Relaxed structures from a DFT study of these cases:
- an N vacancy with added H near the interface of Si3N4 on Si(001)
- an N vacancy near the interface of Si3N4 on Si(001)

They can include metastable forms and reference structures, such as a clean host or a free molecule. Learned potentials proposed many of the starting structures, and made any amorphous part.

A periodic cell (H19N71Si163, charge -2), relaxed in r2SCAN:
253
Lattice="11.5491 0 0 0 11.5491 0 0.5542 0.4135 28.1478" pbc="T T T"
N 6.851 3.537 0.006
Si 6.565 8.954 0.041
N 11.392 5.029 0.058
N 6.557 10.642 0.107
H 0.119 5.981 0.264
N 4.034 3.935 0.445
N 4.161 0.228 0.555
Si 9.713 0.457 0.792
Si 9.924 4.562 0.972
Si 9.717 8.462 0.972
Si 2.474 3.47 1.132
Si 5.636 3.806 1.203
Si 2.554 11.528 1.23
Si 2.825 7.74 1.317
Si 5.649 11.423 1.401
Si 5.216 7.84 1.539
Si 9.975 2.377 2.206
Si 2.134 5.681 2.333
Si 9.777 6.395 2.368
Si 5.894 5.814 2.499
Si 9.637 10.212 2.472
Si 5.997 1.929 2.564
Si 2.173 9.649 2.568
Si 2.272 1.819 2.689
Si 5.726 9.688 2.917
Si 8.044 2.179 3.708
Si 0.196 6.07 3.693
Si 0.21 2.164 3.775
Si 7.882 6.06 3.763
Si 0.11 9.899 3.757
Si 3.975 5.79 3.878
Si 7.834 9.863 3.942
Si 4.15 1.952 4.038
Si 3.852 9.747 4.21
Si 0.207 4.125 5.101
Si 7.949 4.092 5.11
Si 0.188 7.942 5.137
Si 0.181 0.243 5.184
Si 7.909 0.289 5.211
Si 7.869 7.902 5.233
Si 4.064 3.946 5.296
Si 3.963 7.716 5.317
Si 4.018 0.142 5.475
Si 9.856 4.076 6.504
Si 9.829 7.879 6.542
Si 9.829 0.203 6.584
Si 2.085 4.047 6.564
Si 6.043 4.056 6.554
Si 2.038 7.861 6.615
Si 5.949 7.86 6.593
Si 2.03 0.218 6.677
Si 6.026 0.213 6.666
Si 9.845 2.171 7.902
Si 9.845 5.967 7.919
Si 9.833 9.796 7.928
Si 2.074 2.167 7.979
Si 6.005 2.17 7.97
Si 2.085 5.948 7.963
Si 5.997 5.954 7.955
Si 2.091 9.789 7.966
Si 5.992 9.787 7.955
Si 4.042 2.173 9.293
Si 7.946 2.18 9.3
Si 11.72 2.171 9.341
Si 0.188 5.954 9.333
Si 4.043 5.978 9.29
Si 7.926 5.975 9.299
Si 0.189 9.772 9.341
Si 4.043 9.8 9.297
Si 7.912 9.777 9.312
Si 4.054 0.207 10.598
Si 7.931 0.214 10.588
Si 11.751 0.199 10.626
Si 4.039 4.088 10.683
Si 7.919 4.093 10.704
Si 11.752 4.082 10.738
Si 0.211 7.849 10.734
Si 4.051 7.878 10.693
Si 7.922 7.862 10.702
Si 5.997 0.243 11.913
Si 2.14 0.234 11.959
Si 5.963 4.103 12.037
Si 9.833 11.706 11.965
Si 2.147 4.106 12.093
Si 9.832 4.102 12.085
Si 9.831 7.835 12.088
Si 2.149 7.867 12.108
Si 5.985 7.855 12.051
Si 6.067 9.875 13.245
Si 5.929 2.14 13.317
Si 9.845 2.091 13.271
Si 2.123 9.884 13.33
Si 2.179 2.133 13.359
Si 9.862 9.801 13.365
Si 5.936 5.957 13.517
Si 2.18 5.972 13.585
Si 9.838 5.97 13.56
Si 7.901 2.024 14.546
Si 4.136 10.023 14.513
Si 11.761 2.075 14.609
Si 7.928 9.773 14.691
Si 11.773 9.867 14.749
Si 4.068 2.215 14.788
Si 7.852 5.87 14.895
Si 11.785 5.99 14.954
Si 4.098 5.988 15.071
Si 4.156 8.259 15.963
Si 7.951 11.743 15.979
Si 4.096 0.251 16.057
Si 11.739 0.261 16.084
Si 7.909 3.77 16.063
Si 11.773 3.879 16.077
Si 7.805 7.883 16.135
Si 0.336 8.035 16.232
Si 4.065 3.927 16.483
H 9.617 9.8 17.199
Si 9.845 3.19 17.261
Si 9.779 8.306 17.288
Si 2.161 0.32 17.377
Si 9.776 0.728 17.384
Si 2.392 8.738 17.402
Si 6.075 11.704 17.367
Si 5.939 8.545 17.459
Si 6.195 3.249 17.611
Si 1.952 3.371 17.574
N 6.099 10.144 18.183
N 2.118 10.282 18.289
N 6.287 1.567 18.439
N 2.807 7.443 18.524
N 5.687 7.392 18.748
H 6.412 6.682 18.808
H 0.425 0.838 18.925
N 9.801 4.019 18.855
N 6.669 4.336 18.948
H 11.617 7.159 18.852
H 6.846 10.093 18.89
N 1.368 4.422 18.973
N 4.042 5.11 19.432
Si 4.204 6.843 19.393
Si 1.38 7.333 19.498
N 11.073 9.909 19.52
Si 9.81 8.668 19.593
Si 9.805 11.126 19.553
Si 8.242 4.058 19.672
Si 11.336 4.157 19.724
Si 1.212 10.166 19.787
N 8.627 9.942 20.051
Si 6.409 1.685 20.193
Si 5.383 4.296 20.173
Si 2.489 4.893 20.236
Si 11.868 1.094 20.393
N 1.629 8.729 20.517
N 7.812 2.619 20.633
N 11.864 2.757 20.616
N 5.1 2.701 20.692
N 10.286 0.567 20.85
N 1.759 6.333 20.785
H 3.969 10.259 20.873
N 9.307 7.716 20.986
H 6.094 8.653 21.034
N 1.481 11.472 20.959
H 9.677 1.336 21.12
N 8.403 5.041 21.093
N 10.983 5.024 21.239
N 4.161 7.173 21.18
N 5.985 0.544 21.483
Si 2.575 7.73 21.506
H 6.509 5.796 21.596
Si 8.317 9.15 21.583
N 5.786 5.09 21.663
Si 9.629 6.118 21.673
N 3.079 4.361 21.795
N 6.589 9.175 21.757
N 3.973 10.391 21.887
Si 11.218 3.47 22.026
Si 8.255 3.602 22.013
Si 4.88 1.778 22.137
Si 4.281 5.698 22.193
Si 5.691 10.557 22.28
Si 2.639 11.452 22.279
N 3.171 1.555 22.365
N 9.746 2.823 22.429
H 11.586 8.741 22.445
Si 2.502 3.09 22.815
H 11.005 11.488 22.81
N 11.308 7.965 23.036
N 2.409 8.083 23.1
N 0.81 3.009 23.182
N 8.952 9.514 23.21
N 9.311 6.388 23.416
N 7.94 3.805 23.734
N 8.217 0.935 23.848
N 5.438 2.021 23.798
Si 9.819 8.07 23.816
N 10.894 11.483 23.826
Si 9.07 2.422 23.93
N 4.217 5.936 23.899
Si 1.105 7.423 23.914
N 2.12 10.827 23.861
N 6.046 10.812 23.991
N 1.359 5.779 24.061
H 4.448 7.913 24.222
Si 9.224 11.062 24.162
Si 2.672 9.226 24.328
Si 6.581 0.87 24.43
N 3.072 3.517 24.356
H 0.594 5.264 24.489
Si 8.389 5.321 24.479
Si 2.823 5.193 24.723
N 4.307 8.802 24.693
Si 11.973 2.729 24.817
Si 0.796 11.52 24.79
N 7.043 6.303 24.873
Si 4.461 2.785 25.048
Si 5.496 5.632 25.001
N 10.266 2.499 25.076
N 1.403 8.408 25.324
Si 5.561 9.759 25.279
N 1.281 1.478 25.526
N 10.097 8.388 25.543
N 5.233 4.13 25.77
N 8.801 10.826 25.839
N 11.947 4.079 25.871
N 9.118 4.881 26.008
N 6.576 1.005 26.172
Si 10.312 3.72 26.246
N 11.893 10.695 26.161
N 3.921 1.721 26.293
N 6.982 8.835 26.268
Si 11.666 9.018 26.266
Si 8.819 9.216 26.344
Si 6.765 7.074 26.433
N 2.811 5.335 26.462
N 4.749 10.573 26.509
N 5.192 6.51 26.552
Si 2.303 1.712 26.927
Si 5.037 0.629 26.986
H 4.052 10.028 26.998
Si 8.005 11.934 27.016
Si 1.413 4.571 27.135
Si 4.438 5.056 27.052
H 10.285 3.263 27.632
Si 8.584 5.085 27.677
N 7.792 6.585 27.672
Si 12.004 11.063 27.836
N 9.047 1.325 27.873
N 2.057 3.181 27.914
H 3 8.344 28.033
N 11.61 9.225 28.032
N 2.043 11.882 27.985
H 7.741 2.982 28.1
H 8.376 7.316 28.067
N 8.845 9.002 28.054

A periodic cell (H19N71Si163, charge -1, net moment 1 μB), relaxed in r2SCAN:
253
Lattice="11.5491 0 0 0 11.5491 0 0.5542 0.4135 28.1478" pbc="T T T"
N 6.857 3.533 0.013
Si 6.566 8.951 0.035
N 11.398 5.025 0.067
N 6.562 10.639 0.111
H 0.107 5.989 0.246
N 4.037 3.934 0.449
N 4.164 0.228 0.56
Si 9.717 0.455 0.789
Si 9.926 4.559 0.969
Si 9.719 8.461 0.968
Si 2.478 3.466 1.13
Si 5.639 3.804 1.202
Si 2.557 11.526 1.23
Si 2.825 7.736 1.319
Si 5.654 11.421 1.4
Si 5.219 7.841 1.54
Si 9.975 2.373 2.205
Si 2.133 5.676 2.332
Si 9.777 6.391 2.368
Si 5.893 5.814 2.498
Si 9.637 10.208 2.473
Si 6 1.926 2.565
Si 2.176 9.648 2.57
Si 2.276 1.816 2.692
Si 5.728 9.688 2.92
Si 8.045 2.176 3.712
Si 0.197 6.071 3.691
Si 0.212 2.163 3.775
Si 7.882 6.06 3.763
Si 0.111 9.898 3.757
Si 3.975 5.787 3.878
Si 7.835 9.862 3.946
Si 4.155 1.949 4.042
Si 3.854 9.749 4.213
Si 0.204 4.124 5.099
Si 7.946 4.092 5.109
Si 0.186 7.942 5.133
Si 0.182 0.242 5.181
Si 7.909 0.288 5.215
Si 7.868 7.9 5.233
Si 4.064 3.945 5.294
Si 3.965 7.716 5.312
Si 4.02 0.142 5.481
Si 9.852 4.078 6.503
Si 9.829 7.879 6.542
Si 9.83 0.203 6.585
Si 2.083 4.051 6.558
Si 6.04 4.054 6.553
Si 2.039 7.865 6.609
Si 5.948 7.859 6.592
Si 2.03 0.223 6.678
Si 6.028 0.212 6.671
Si 9.841 2.173 7.904
Si 9.843 5.968 7.921
Si 9.834 9.796 7.932
Si 2.066 2.173 7.979
Si 6.003 2.17 7.972
Si 2.082 5.952 7.957
Si 5.995 5.955 7.954
Si 2.091 9.791 7.965
Si 5.994 9.784 7.959
Si 4.036 2.178 9.29
Si 7.942 2.179 9.303
Si 11.714 2.175 9.342
Si 0.188 5.956 9.332
Si 4.039 5.982 9.286
Si 7.924 5.974 9.297
Si 0.192 9.774 9.341
Si 4.044 9.804 9.295
Si 7.915 9.777 9.315
Si 4.049 0.211 10.592
Si 7.928 0.215 10.59
Si 11.747 0.202 10.622
Si 4.034 4.093 10.679
Si 7.917 4.094 10.703
Si 11.748 4.086 10.738
Si 0.211 7.849 10.734
Si 4.051 7.881 10.691
Si 7.924 7.86 10.702
Si 5.991 0.248 11.912
Si 2.136 0.237 11.956
Si 5.958 4.106 12.035
Si 9.832 11.707 11.965
Si 2.144 4.109 12.093
Si 9.829 4.104 12.086
Si 9.831 7.834 12.092
Si 2.15 7.869 12.11
Si 5.985 7.861 12.052
Si 6.058 9.883 13.246
Si 5.925 2.144 13.314
Si 9.844 2.093 13.27
Si 2.117 9.89 13.329
Si 2.178 2.135 13.356
Si 9.855 9.803 13.364
Si 5.937 5.962 13.515
Si 2.18 5.972 13.587
Si 9.836 5.969 13.565
Si 7.898 2.028 14.54
Si 4.127 10.028 14.515
Si 11.761 2.075 14.606
Si 7.922 9.779 14.688
Si 11.765 9.865 14.745
Si 4.066 2.221 14.786
Si 7.85 5.874 14.896
Si 11.786 5.988 14.955
Si 4.099 5.991 15.066
Si 4.153 8.263 15.962
Si 7.947 11.748 15.976
Si 4.093 0.259 16.056
Si 11.734 0.261 16.081
Si 7.908 3.769 16.061
Si 11.775 3.876 16.077
Si 7.803 7.888 16.134
Si 0.332 8.032 16.229
Si 4.061 3.929 16.487
H 9.625 9.802 17.178
Si 9.845 3.193 17.261
Si 9.778 8.308 17.287
Si 2.153 0.316 17.376
Si 9.774 0.727 17.383
Si 2.39 8.73 17.402
Si 6.073 11.71 17.366
Si 5.936 8.548 17.458
Si 6.196 3.251 17.616
Si 1.955 3.371 17.58
N 6.099 10.148 18.176
N 2.115 10.279 18.279
N 6.286 1.571 18.437
N 2.802 7.436 18.52
N 5.68 7.391 18.739
H 6.412 6.69 18.812
H 0.423 0.839 18.922
N 9.801 4.02 18.852
N 6.67 4.339 18.947
H 11.614 7.16 18.851
H 6.841 10.098 18.888
N 1.368 4.423 18.972
N 4.041 5.107 19.43
Si 4.2 6.84 19.392
Si 1.376 7.329 19.5
N 11.073 9.909 19.512
Si 9.809 8.668 19.594
Si 9.806 11.125 19.556
Si 8.243 4.059 19.674
Si 11.336 4.158 19.726
Si 1.213 10.165 19.784
N 8.627 9.943 20.05
Si 6.41 1.686 20.196
Si 5.383 4.297 20.175
Si 2.49 4.892 20.238
Si 11.87 1.094 20.392
N 1.631 8.728 20.512
N 7.813 2.619 20.631
N 11.866 2.757 20.616
N 5.101 2.701 20.692
N 10.289 0.567 20.849
N 1.758 6.331 20.786
H 3.972 10.258 20.873
N 9.307 7.716 20.984
H 6.09 8.646 21.042
N 1.484 11.471 20.954
H 9.681 1.334 21.126
N 8.405 5.04 21.093
N 10.984 5.023 21.239
N 4.161 7.172 21.177
N 5.987 0.544 21.482
Si 2.576 7.731 21.505
H 6.511 5.797 21.596
Si 8.316 9.149 21.584
N 5.787 5.091 21.663
Si 9.63 6.118 21.673
N 3.082 4.361 21.796
N 6.59 9.174 21.758
N 3.974 10.39 21.887
Si 11.219 3.468 22.027
Si 8.257 3.601 22.013
Si 4.881 1.778 22.138
Si 4.282 5.698 22.194
Si 5.692 10.556 22.281
Si 2.64 11.452 22.278
N 3.171 1.554 22.365
N 9.747 2.82 22.428
H 11.587 8.745 22.45
Si 2.504 3.089 22.816
H 11.007 11.485 22.811
N 11.309 7.964 23.035
N 2.41 8.082 23.099
N 0.811 3.008 23.183
N 8.954 9.514 23.211
N 9.312 6.388 23.416
N 7.942 3.805 23.735
N 5.439 2.02 23.799
Si 9.82 8.069 23.816
N 10.895 11.482 23.827
N 8.218 0.934 23.85
Si 9.071 2.42 23.93
N 4.219 5.936 23.901
Si 1.106 7.422 23.913
N 2.12 10.827 23.86
N 6.047 10.811 23.992
N 1.36 5.777 24.061
H 4.448 7.912 24.227
Si 9.225 11.062 24.163
Si 2.673 9.226 24.327
Si 6.583 0.869 24.431
N 3.073 3.516 24.358
H 0.595 5.263 24.486
Si 8.391 5.321 24.479
Si 2.825 5.192 24.724
N 4.307 8.802 24.696
Si 11.975 2.728 24.818
Si 0.797 11.519 24.789
N 7.045 6.303 24.877
Si 4.463 2.785 25.049
Si 5.498 5.631 25.002
N 10.268 2.499 25.078
N 1.405 8.406 25.323
Si 5.56 9.759 25.28
N 1.282 1.477 25.529
N 10.1 8.386 25.544
N 5.235 4.129 25.772
N 8.805 10.825 25.842
N 11.95 4.077 25.874
N 9.119 4.882 26.01
N 6.578 1.003 26.175
Si 10.313 3.72 26.245
N 11.896 10.693 26.161
N 3.922 1.722 26.298
N 6.984 8.834 26.276
Si 11.668 9.016 26.263
Si 8.823 9.215 26.345
Si 6.767 7.071 26.436
N 2.812 5.332 26.465
N 4.753 10.572 26.515
N 5.193 6.509 26.556
Si 2.304 1.711 26.928
Si 5.038 0.63 26.987
H 4.044 10.032 26.992
Si 8.007 11.933 27.016
Si 1.415 4.569 27.136
Si 4.44 5.054 27.052
H 10.285 3.264 27.633
Si 8.586 5.083 27.676
N 7.79 6.581 27.681
Si 12.007 11.06 27.833
N 9.046 1.324 27.88
N 2.057 3.18 27.921
H 3.001 8.338 28.035
N 11.613 9.224 28.034
N 2.044 11.88 27.99
H 7.747 2.978 28.105
H 8.38 7.313 28.067
N 8.848 8.998 28.056

A periodic cell (H19N71Si163), relaxed in r2SCAN:
253
Lattice="11.5491 0 0 0 11.5491 0 0.5542 0.4135 28.1478" pbc="T T T"
N 6.826 3.504 0.024
Si 6.536 8.927 0.042
N 11.376 5.003 0.06
N 6.538 10.616 0.121
H 0.073 5.974 0.219
N 4.01 3.922 0.45
N 4.146 0.22 0.57
Si 9.695 0.436 0.79
Si 9.911 4.533 0.97
Si 9.695 8.434 0.981
Si 2.452 3.453 1.13
Si 5.61 3.789 1.208
Si 2.541 11.518 1.242
Si 2.807 7.73 1.332
Si 5.636 11.409 1.406
Si 5.198 7.83 1.556
Si 9.966 2.357 2.209
Si 2.118 5.668 2.338
Si 9.765 6.369 2.372
Si 5.878 5.803 2.503
Si 9.624 10.194 2.477
Si 5.986 1.918 2.572
Si 2.167 9.644 2.585
Si 2.265 1.812 2.703
Si 5.718 9.682 2.93
Si 8.037 2.178 3.714
Si 0.188 6.073 3.698
Si 0.205 2.167 3.783
Si 7.871 6.058 3.766
Si 0.102 9.902 3.765
Si 3.965 5.787 3.885
Si 7.827 9.866 3.954
Si 4.147 1.951 4.052
Si 3.848 9.755 4.225
Si 0.205 4.131 5.107
Si 7.947 4.096 5.112
Si 0.186 7.947 5.139
Si 0.183 0.25 5.189
Si 7.911 0.296 5.218
Si 7.871 7.904 5.234
Si 4.066 3.95 5.301
Si 3.968 7.721 5.318
Si 4.022 0.148 5.491
Si 9.853 4.094 6.508
Si 9.832 7.893 6.547
Si 9.833 0.221 6.59
Si 2.09 4.068 6.568
Si 6.044 4.068 6.557
Si 2.046 7.879 6.616
Si 5.955 7.876 6.593
Si 2.035 0.242 6.686
Si 6.036 0.231 6.675
Si 9.851 2.193 7.91
Si 9.854 5.986 7.928
Si 9.847 9.816 7.934
Si 2.079 2.194 7.99
Si 6.015 2.19 7.979
Si 2.102 5.971 7.971
Si 6.011 5.976 7.953
Si 2.106 9.811 7.97
Si 6.013 9.805 7.96
Si 4.055 2.211 9.3
Si 7.954 2.207 9.31
Si 11.726 2.206 9.347
Si 0.203 5.984 9.336
Si 4.071 6.015 9.297
Si 7.934 6.003 9.302
Si 0.207 9.804 9.341
Si 4.067 9.84 9.294
Si 7.933 9.808 9.318
Si 0.22 0.235 10.621
Si 4.078 0.244 10.601
Si 7.95 0.246 10.596
Si 0.22 4.118 10.744
Si 4.078 4.127 10.692
Si 7.935 4.126 10.708
Si 0.234 7.883 10.732
Si 4.093 7.928 10.693
Si 7.949 7.894 10.705
Si 6.021 0.287 11.926
Si 9.857 0.2 11.965
Si 2.159 0.281 11.953
Si 5.999 4.132 12.072
Si 9.846 4.148 12.087
Si 2.181 4.167 12.082
Si 2.186 7.921 12.091
Si 6.024 7.924 12.074
Si 9.857 7.878 12.095
Si 9.865 2.139 13.265
Si 2.233 2.195 13.332
Si 2.15 9.932 13.322
Si 6.114 9.947 13.29
Si 5.988 2.159 13.357
Si 9.878 9.849 13.364
Si 5.976 6.022 13.518
Si 2.22 6.04 13.567
Si 9.86 6.018 13.567
Si 4.155 10.064 14.518
Si 7.968 2.043 14.61
Si 11.808 2.2 14.55
Si 7.991 9.867 14.748
Si 11.792 9.915 14.728
Si 4.1 2.26 14.794
Si 7.879 5.953 14.908
Si 11.829 6.091 14.927
Si 4.132 6.054 15.047
Si 11.8 0.367 15.972
Si 11.821 4 16.036
Si 4.169 8.312 15.973
Si 8.106 0.248 16.132
Si 4.164 0.286 16.064
Si 7.919 3.843 16.056
Si 7.839 7.964 16.163
Si 0.325 8.103 16.244
Si 4.119 3.996 16.467
Si 9.887 3.375 17.208
Si 2.151 0.349 17.302
H 9.695 9.898 17.344
Si 10.051 0.979 17.427
Si 9.787 8.395 17.365
Si 2.38 8.767 17.394
Si 6.136 11.727 17.383
Si 2.022 3.446 17.495
Si 5.948 8.577 17.477
Si 6.216 3.279 17.624
N 6.095 10.173 18.204
N 1.976 10.345 18.262
N 6.269 1.596 18.427
N 2.832 7.431 18.467
N 5.689 7.393 18.725
H 1.316 1.23 18.754
N 9.789 4.097 18.836
H 11.666 7.197 18.818
H 6.464 6.757 18.883
N 6.672 4.345 18.963
N 1.379 4.352 18.976
H 6.785 10.118 18.965
N 10.429 0.658 19.14
N 4.045 5.094 19.424
Si 4.217 6.826 19.375
Si 1.426 7.335 19.473
Si 8.237 4.029 19.686
Si 11.312 4.16 19.731
Si 9.701 8.611 19.701
Si 1.153 10.114 19.834
Si 0.414 1.163 19.936
N 11.022 9.718 19.917
Si 6.388 1.658 20.192
Si 5.381 4.274 20.183
Si 2.492 4.873 20.228
N 8.56 9.922 20.217
Si 9.894 11 20.228
N 11.744 2.687 20.547
N 1.788 8.731 20.459
N 7.8 2.563 20.598
N 5.078 2.675 20.68
N 1.76 6.322 20.756
H 3.898 10.232 20.846
N 1.29 11.501 20.905
N 9.142 7.612 21.029
N 8.397 4.942 21.14
N 4.181 7.139 21.175
N 10.968 4.954 21.271
H 5.88 8.438 21.309
N 5.939 0.505 21.469
Si 2.603 7.704 21.502
H 9.96 11.682 21.529
H 6.533 5.713 21.647
N 5.773 5.045 21.681
Si 9.593 6.039 21.722
Si 8.174 9.03 21.683
N 3.064 4.343 21.787
N 6.454 9.103 21.831
N 3.872 10.4 21.853
Si 11.162 3.341 22.002
Si 8.265 3.475 22.011
Si 4.84 1.748 22.123
Si 4.275 5.661 22.2
Si 2.529 11.467 22.231
N 3.119 1.543 22.313
Si 5.595 10.533 22.288
N 9.724 2.645 22.417
H 11.508 8.726 22.46
Si 2.468 3.073 22.801
H 11.025 11.364 22.863
N 11.255 7.914 23.013
N 2.372 8.061 23.081
N 0.782 2.957 23.155
N 8.877 9.425 23.268
N 9.306 6.311 23.459
N 7.952 3.723 23.73
N 5.391 1.989 23.788
N 2.045 10.814 23.816
N 8.175 0.866 23.873
Si 9.062 2.333 23.942
N 4.192 5.912 23.901
Si 1.069 7.392 23.889
Si 9.787 7.999 23.851
N 10.847 11.408 23.862
N 1.336 5.75 24.039
N 5.968 10.797 23.997
Si 9.171 10.995 24.19
N 3.034 3.488 24.347
H 4.382 7.878 24.265
Si 2.622 9.216 24.302
Si 6.535 0.839 24.436
H 0.562 5.226 24.432
Si 8.367 5.238 24.495
Si 2.793 5.168 24.718
N 4.249 8.789 24.694
Si 11.963 2.7 24.803
Si 0.759 11.492 24.807
N 7.028 6.242 24.879
Si 4.422 2.755 25.044
Si 5.471 5.597 25.001
N 10.262 2.443 25.082
N 1.359 8.387 25.295
Si 5.509 9.735 25.287
N 1.259 1.449 25.531
N 10.079 8.345 25.569
N 5.198 4.096 25.768
N 11.928 4.051 25.857
N 8.779 10.784 25.871
N 9.088 4.805 26.027
N 6.546 0.975 26.18
N 11.894 10.66 26.182
N 3.891 1.694 26.298
Si 10.301 3.662 26.253
N 6.954 8.796 26.283
Si 11.645 8.984 26.274
Si 6.747 7.032 26.433
Si 8.796 9.172 26.365
N 2.784 5.31 26.457
N 5.168 6.481 26.548
N 4.723 10.543 26.537
Si 2.276 1.687 26.935
Si 5.009 0.607 26.995
Si 4.41 5.029 27.048
H 4.008 10.008 27.012
Si 7.979 11.906 27.025
Si 1.387 4.546 27.125
H 10.318 3.229 27.649
Si 8.562 5.042 27.684
N 7.774 6.543 27.675
N 9.02 1.303 27.883
N 2.031 3.162 27.922
Si 11.989 11.032 27.851
H 2.985 8.339 28.049
N 11.59 9.194 28.046
N 2.021 11.864 28.008
H 7.71 2.947 28.118
H 8.348 7.277 28.081
N 8.817 8.963 28.076
